Relaxed structures from a DFT study of these cases:
- the reaction Pb* + F* + Hacac(g) → Pb(acac)* + HF(g) at a top Pb atom (originally bonded to 7 F) on β-PbF2(111)
- the reaction Pb(acac)* + F* → Pb vacancy + PbF(acac)(g) at a top Pb atom (originally bonded to 7 F) on β-PbF2(111)
- the reaction Pb* + 2 F* → Pb vacancy + PbF2(g) at a top Pb atom (originally bonded to 7 F) on β-PbF2(111)
- the reaction Pb* + 2 F* + Hacac(g) → Pb vacancy + PbF(acac)(g) + HF(g) at a top Pb atom (originally bonded to 7 F) on β-PbF2(111)
- the etch reaction PbF2(s) + Hacac(g) → PbF(acac)(g) + HF(g) of bulk PbF2 (Fm-3m)
- the reaction Pb* + F* + Sn(acac)2(g) → Pb(acac)* + SnF(acac)(g) at a top Pb atom (originally bonded to 7 F) on β-PbF2(111)
- the reaction Pb* + 2 F* + Sn(acac)2(g) → Pb vacancy + PbF(acac)(g) + SnF(acac)(g) at a top Pb atom (originally bonded to 7 F) on β-PbF2(111)
- a top Pb atom (originally bonded to 7 F) carrying 1 acac (the surface has 1 F fewer) on β-PbF2(111)

They can include metastable forms and reference structures, such as a clean host or a free molecule. Learned potentials proposed many of the starting structures, and made any amorphous part.

A slab (C5F53H7O2Pb27), relaxed in r2SCAN+rVV10 with the first 18 atoms held:
94
Lattice="12.4969 0 0 6.2484 10.8226 0 0 0 27.5" pbc="T T F"
F 4.166 0.001 6.001
F 8.331 0.001 6
F 12.496 0.004 6
F 2.083 3.609 6.001
F 6.249 3.609 6
F 10.413 3.61 6.001
F 4.167 7.217 6
F 8.331 7.219 6
F 12.497 7.216 6.001
Pb 4.162 2.405 6.655
Pb 8.329 2.406 6.654
Pb 12.493 2.402 6.655
Pb 6.244 6.012 6.654
Pb 10.411 6.012 6.655
Pb 14.575 6.012 6.655
Pb 8.329 9.618 6.656
Pb 12.495 9.621 6.655
Pb 16.66 9.619 6.654
F 2.08 1.206 7.531
F 8.333 4.81 7.549
F 6.256 1.208 7.554
F 10.414 1.207 7.563
F 4.168 4.82 7.558
F 12.493 4.813 7.558
F 6.245 8.415 7.557
F 10.413 8.411 7.554
F 14.582 8.414 7.619
F 4.132 2.38 9.069
F 8.326 2.421 9.086
F 12.536 2.385 9.072
F 6.275 5.988 9.094
F 10.397 6.004 9.092
F 14.566 5.974 9.135
F 16.685 9.646 9.119
F 8.341 9.668 9.067
F 12.44 9.658 9.123
Pb 2.084 1.203 9.933
Pb 6.241 1.196 10.005
Pb 10.43 1.18 10.001
Pb 4.151 4.829 10.028
Pb 8.333 4.81 9.998
Pb 12.512 4.807 10.007
Pb 6.225 8.427 9.999
Pb 10.422 8.434 10.005
Pb 14.595 8.389 10.242
F 4.319 7.123 10.741
F 12.297 7.102 10.81
F 0.062 0.032 10.884
F 8.324 0.271 10.869
F 4.111 0.026 11.005
F 2.059 3.542 11.001
F 6.286 3.629 10.973
F 10.402 3.604 10.986
F 8.323 7.186 10.978
F 16.056 9.27 12.109
F 14.566 6.722 12.186
F 13.088 9.268 12.229
F 4.194 4.735 12.532
F 8.35 4.822 12.541
F 12.479 4.811 12.548
F 6.237 8.434 12.542
F 10.397 8.404 12.545
F 6.266 1.223 12.553
F 10.4 1.177 12.57
F 2.224 1.274 12.558
Pb 8.364 0.054 13.217
Pb 12.485 7.192 13.201
Pb 4.137 0.043 13.33
Pb 2.123 3.54 13.336
Pb 16.677 7.333 13.299
Pb 6.294 10.81 13.318
Pb 10.405 3.629 13.39
Pb 6.265 3.652 13.387
Pb 8.34 7.174 13.392
F 8.356 2.428 13.997
F 12.634 2.36 14.049
F 6.307 5.997 14.04
F 8.367 9.774 14.029
F 4.088 2.342 14.094
F 10.335 5.964 14.087
O 14.571 8.112 14.794
O 17.074 9.504 14.828
C 14.443 8.692 15.912
C 16.608 9.954 15.919
H 11.322 1.04 15.978
H 12.322 8.895 16.091
C 15.38 9.572 16.484
C 11.191 0.168 16.63
H 12.955 7.381 16.717
C 13.15 8.453 16.656
H 18.436 10.584 16.817
H 15.119 10.018 17.434
H 10.752 0.497 17.569
H 13.148 8.882 17.656

A slab (C5F53H7O2Pb27), relaxed in r2SCAN+rVV10 with the first 18 atoms held:
94
Lattice="12.4969 0 0 6.2484 10.8226 0 0 0 27.5" pbc="T T F"
F 4.166 0.001 6.001
F 8.331 0.001 6
F 12.496 0.004 6
F 2.083 3.609 6.001
F 6.249 3.609 6
F 10.413 3.61 6.001
F 4.167 7.217 6
F 8.331 7.219 6
F 12.497 7.216 6.001
Pb 4.162 2.405 6.655
Pb 8.329 2.406 6.654
Pb 12.493 2.402 6.655
Pb 6.244 6.012 6.654
Pb 10.411 6.012 6.655
Pb 14.575 6.012 6.655
Pb 8.329 9.618 6.656
Pb 12.495 9.621 6.655
Pb 16.66 9.619 6.654
F 2.081 1.205 7.531
F 8.333 4.812 7.548
F 6.254 1.208 7.555
F 10.413 1.207 7.562
F 4.168 4.82 7.56
F 12.493 4.814 7.558
F 6.245 8.415 7.558
F 10.414 8.412 7.554
F 14.581 8.412 7.621
F 4.133 2.38 9.07
F 8.319 2.424 9.085
F 12.542 2.387 9.07
F 6.274 5.989 9.094
F 10.398 6.004 9.092
F 14.566 5.974 9.137
F 16.684 9.641 9.118
F 8.341 9.668 9.067
F 12.443 9.658 9.123
Pb 2.084 1.204 9.933
Pb 6.242 1.197 10.004
Pb 10.428 1.178 10.007
Pb 4.151 4.828 10.029
Pb 8.332 4.811 10.001
Pb 12.511 4.807 10.005
Pb 6.225 8.427 9.999
Pb 10.42 8.434 10.006
Pb 14.593 8.388 10.237
F 4.32 7.122 10.744
F 12.299 7.103 10.808
F 0.063 0.033 10.886
F 8.326 0.27 10.868
F 4.112 0.027 11.007
F 2.06 3.543 11.003
F 6.286 3.629 10.974
F 10.4 3.604 10.987
F 8.323 7.187 10.975
F 16.056 9.27 12.11
F 14.567 6.72 12.188
F 13.09 9.269 12.232
F 4.194 4.735 12.534
F 8.351 4.823 12.541
F 12.479 4.813 12.548
F 6.238 8.435 12.544
F 10.398 8.403 12.544
F 6.268 1.224 12.555
F 10.401 1.174 12.572
F 2.226 1.276 12.56
Pb 8.364 0.049 13.219
Pb 12.484 7.19 13.201
Pb 4.139 0.044 13.331
Pb 2.124 3.54 13.337
Pb 16.677 7.331 13.295
Pb 6.295 10.811 13.32
Pb 10.404 3.63 13.393
Pb 6.267 3.651 13.388
Pb 8.339 7.176 13.393
F 8.358 2.431 14.001
F 12.633 2.361 14.048
F 6.31 5.997 14.042
F 8.37 9.772 14.027
F 4.09 2.343 14.095
F 10.334 5.964 14.091
O 14.57 8.106 14.793
O 17.069 9.508 14.827
C 14.441 8.683 15.914
C 16.602 9.956 15.919
H 11.292 1.052 15.986
H 12.318 8.857 16.097
C 15.375 9.567 16.485
C 11.18 0.173 16.631
H 12.974 7.356 16.729
C 13.154 8.431 16.663
H 18.432 10.601 16.804
H 15.115 10.009 17.437
H 10.747 0.488 17.578
H 13.148 8.864 17.661

A slab (C5F53H7O2Pb27), relaxed in r2SCAN+rVV10 with the first 18 atoms held:
94
Lattice="12.4969 0 0 6.2484 10.8226 0 0 0 27.5" pbc="T T F"
F 4.166 0.001 6.001
F 8.331 0.001 6
F 12.496 0.004 6
F 2.083 3.609 6.001
F 6.249 3.609 6
F 10.413 3.61 6.001
F 4.167 7.217 6
F 8.331 7.219 6
F 12.497 7.216 6.001
Pb 4.162 2.405 6.655
Pb 8.329 2.406 6.654
Pb 12.493 2.402 6.655
Pb 6.244 6.012 6.654
Pb 10.411 6.012 6.655
Pb 14.575 6.012 6.655
Pb 8.329 9.618 6.656
Pb 12.495 9.621 6.655
Pb 16.66 9.619 6.654
F 2.08 1.206 7.531
F 8.333 4.81 7.549
F 6.256 1.209 7.555
F 10.414 1.207 7.562
F 4.168 4.82 7.558
F 12.493 4.813 7.558
F 6.245 8.415 7.558
F 10.413 8.411 7.554
F 14.583 8.414 7.619
F 4.132 2.38 9.069
F 8.326 2.421 9.086
F 12.536 2.385 9.072
F 6.275 5.988 9.094
F 10.396 6.003 9.091
F 14.567 5.974 9.135
F 16.685 9.646 9.12
F 8.341 9.669 9.067
F 12.439 9.659 9.122
Pb 2.084 1.203 9.934
Pb 6.241 1.196 10.005
Pb 10.431 1.18 10.002
Pb 4.151 4.828 10.028
Pb 8.333 4.809 9.997
Pb 12.513 4.807 10.006
Pb 6.226 8.427 10
Pb 10.421 8.435 10.005
Pb 14.596 8.388 10.241
F 4.318 7.123 10.74
F 12.296 7.101 10.809
F 0.062 0.032 10.887
F 8.324 0.274 10.871
F 4.111 0.027 11.005
F 2.058 3.542 11.001
F 6.286 3.628 10.974
F 10.402 3.604 10.985
F 8.323 7.186 10.978
F 16.057 9.271 12.11
F 14.566 6.721 12.183
F 13.09 9.267 12.225
F 4.194 4.733 12.531
F 8.351 4.821 12.542
F 12.479 4.812 12.548
F 6.237 8.434 12.543
F 10.398 8.405 12.545
F 6.266 1.221 12.554
F 10.398 1.177 12.57
F 2.224 1.275 12.558
Pb 8.362 0.054 13.217
Pb 12.485 7.192 13.199
Pb 4.134 0.044 13.331
Pb 2.123 3.541 13.336
Pb 16.677 7.334 13.298
Pb 6.291 10.809 13.322
Pb 10.405 3.63 13.389
Pb 6.265 3.652 13.387
Pb 8.341 7.173 13.392
F 8.356 2.428 13.996
F 12.635 2.36 14.048
F 6.307 5.996 14.038
F 8.364 9.774 14.027
F 4.087 2.343 14.095
F 10.336 5.964 14.089
O 14.573 8.109 14.79
O 17.075 9.5 14.833
C 14.446 8.678 15.914
C 16.613 9.936 15.931
H 11.325 1.02 16.013
H 12.33 8.914 16.103
C 15.387 9.546 16.496
C 11.198 0.14 16.653
H 12.936 7.37 16.686
C 13.151 8.44 16.654
H 18.445 10.555 16.831
H 15.128 9.981 17.452
H 10.762 0.455 17.599
H 13.157 8.839 17.666

A slab (C5F53H7O2Pb27), relaxed in r2SCAN+rVV10 with the first 18 atoms held:
94
Lattice="12.4969 0 0 6.2484 10.8226 0 0 0 27.5" pbc="T T F"
F 4.166 0.001 6.001
F 8.331 0.001 6
F 12.496 0.004 6
F 2.083 3.609 6.001
F 6.249 3.609 6
F 10.413 3.61 6.001
F 4.167 7.217 6
F 8.331 7.219 6
F 12.497 7.216 6.001
Pb 4.162 2.405 6.655
Pb 8.329 2.406 6.654
Pb 12.493 2.402 6.655
Pb 6.244 6.012 6.654
Pb 10.411 6.012 6.655
Pb 14.575 6.012 6.655
Pb 8.329 9.618 6.656
Pb 12.495 9.621 6.655
Pb 16.66 9.619 6.654
F 2.08 1.206 7.531
F 8.333 4.81 7.547
F 6.256 1.208 7.554
F 10.414 1.208 7.563
F 4.168 4.82 7.558
F 12.493 4.813 7.558
F 6.244 8.415 7.557
F 10.413 8.411 7.554
F 14.582 8.413 7.62
F 4.131 2.38 9.068
F 8.325 2.421 9.086
F 12.536 2.384 9.071
F 6.274 5.988 9.094
F 10.397 6.004 9.092
F 14.566 5.973 9.134
F 16.685 9.647 9.119
F 8.341 9.667 9.067
F 12.441 9.659 9.122
Pb 2.084 1.203 9.933
Pb 6.242 1.196 10.003
Pb 10.43 1.181 10.002
Pb 4.151 4.829 10.028
Pb 8.332 4.81 10
Pb 12.512 4.807 10.005
Pb 6.225 8.427 10
Pb 10.42 8.433 10.005
Pb 14.594 8.39 10.24
F 4.318 7.123 10.741
F 12.298 7.102 10.807
F 0.062 0.033 10.888
F 8.324 0.268 10.866
F 4.11 0.027 11.005
F 2.06 3.541 11.002
F 6.286 3.629 10.972
F 10.401 3.605 10.986
F 8.323 7.186 10.976
F 16.055 9.27 12.114
F 14.566 6.72 12.185
F 13.088 9.268 12.228
F 4.192 4.735 12.533
F 8.349 4.821 12.539
F 12.48 4.811 12.548
F 6.238 8.433 12.542
F 10.397 8.403 12.543
F 6.267 1.222 12.552
F 10.398 1.177 12.57
F 2.221 1.273 12.559
Pb 8.36 0.054 13.215
Pb 12.484 7.189 13.2
Pb 4.136 0.043 13.328
Pb 2.122 3.54 13.336
Pb 16.674 7.331 13.3
Pb 6.291 10.808 13.32
Pb 10.404 3.629 13.391
Pb 6.266 3.653 13.386
Pb 8.338 7.176 13.392
F 8.355 2.43 13.999
F 12.631 2.36 14.045
F 6.309 5.995 14.041
F 8.366 9.771 14.023
F 4.087 2.342 14.092
F 10.335 5.964 14.087
O 14.571 8.1 14.793
O 17.077 9.494 14.837
C 14.432 8.694 15.904
C 16.6 9.954 15.919
H 11.289 1.052 15.972
H 12.311 8.903 16.053
C 15.366 9.577 16.476
C 11.172 0.18 16.626
C 13.13 8.467 16.635
H 12.931 7.397 16.708
H 18.423 10.61 16.811
H 15.095 10.034 17.418
H 10.731 0.506 17.565
H 13.116 8.91 17.629

A molecule (C5FH7O2Pb), relaxed in r2SCAN+rVV10:
16
C5FH7O2Pb
Pb -1.788 2.462 0.258
F -1.346 2.028 2.223
O -2.04 0.266 -0.146
C -1.116 -0.612 -0.11
C -1.603 -2.031 -0.056
C 0.263 -0.369 -0.128
C 0.905 0.869 -0.239
C 2.404 0.907 -0.315
O 0.342 2.012 -0.297
H -2.296 -2.203 -0.881
H -2.168 -2.171 0.868
H -0.794 -2.756 -0.099
H 0.902 -1.239 -0.089
H 2.704 1.459 -1.207
H 2.85 -0.085 -0.329
H 2.782 1.463 0.545
